Relaxed point defects in Ti3RhN (Cmcm)

Each is one defect in a periodic cell, named by the atoms that it adds and removes. Nearby atoms may have rearranged, and its site needn't be the most stable one. Unless it was free, the lattice is the bulk crystal's, which may come from another functional.

One interstitial Si atom (N16Rh16SiTi48), relaxed in r2SCAN with the lattice free:
81
Lattice="-6.0045 -0.1179 -8.1753 0 0 16.3507 -11.7935 10.8468 -8.1753" pbc="T T T"
N -14.896 10.741 -12.269
Ti -10.354 4.876 -10.164
Rh -13.368 8.093 -10.234
Ti -14.896 10.249 -10.228
Ti -11.837 6.695 -8.586
N -14.891 10.725 -8.182
N -11.907 10.716 -8.221
N -10.303 5.353 -8.144
Ti -8.781 3.971 -7.773
Ti -13.401 9.327 -7.801
Rh -7.486 2.503 -6.125
Ti -10.328 5.857 -6.125
Rh -11.861 7.938 -6.125
Rh -8.822 8.034 -6.125
Ti -8.781 3.971 -4.477
Ti -5.747 4.088 -4.459
Ti -10.353 9.39 -4.473
Ti -13.401 9.327 -4.449
N -10.303 5.353 -4.106
N -7.302 5.407 -4.113
N -14.891 10.725 -4.068
N -11.907 10.716 -4.029
Ti -4.663 1.208 -3.689
Ti -11.837 6.695 -3.663
Ti -8.828 6.753 -3.679
Ti -10.354 4.876 -2.086
Ti -7.277 4.952 -2.083
Rh -6.169 2.694 -2.032
Rh -3.189 2.727 -1.985
Rh -13.368 8.093 -2.016
Rh -10.351 8.145 -2.044
Ti -14.896 10.249 -2.021
Ti -11.887 10.27 -2.011
Ti -4.622 1.244 -0.389
Ti -1.61 1.29 -0.389
Ti -11.823 6.714 -0.412
Ti -8.834 6.771 -0.447
Ti -8.721 4.006 0.041
N -10.289 5.363 -0.036
N -7.278 5.416 -0.013
N -14.896 10.741 0.019
N -11.891 10.793 0.011
Ti -5.75 4.014 0.396
Ti -10.356 9.438 0.438
Ti -13.374 9.399 0.454
Ti -0.163 0.068 2.05
Ti -6.038 0.301 2.05
Ti -3.066 0.368 2.05
Rh -6.953 2.517 2.05
Rh -4.235 2.611 2.05
Rh -9.399 3.079 2.05
Ti -10.281 5.811 2.05
Ti -7.33 5.839 2.05
Rh -11.827 7.984 2.05
Rh -8.842 8.006 2.05
Ti -13.374 9.399 3.647
Ti -5.75 4.014 3.705
Ti -10.356 9.438 3.663
Ti -8.721 4.006 4.06
N -10.289 5.363 4.137
N -7.278 5.416 4.114
N -11.891 10.793 4.09
Ti -4.622 1.244 4.49
Ti -1.61 1.29 4.49
Ti -11.823 6.714 4.513
Ti -8.834 6.771 4.548
Rh -6.169 2.694 6.133
Rh -3.189 2.727 6.086
Rh -10.351 8.145 6.145
Ti -11.887 10.27 6.112
Ti -7.277 4.952 6.184
Ti -4.663 1.208 7.79
Ti -1.608 1.326 7.792
Ti -8.828 6.753 7.78
N -7.302 5.407 8.214
Ti -5.747 4.088 8.56
Ti -10.353 9.39 8.574
Ti -3.194 0.4 10.226
Si -5.25 2.097 10.226
Ti -7.298 5.906 10.226
Ti -1.608 1.326 12.66
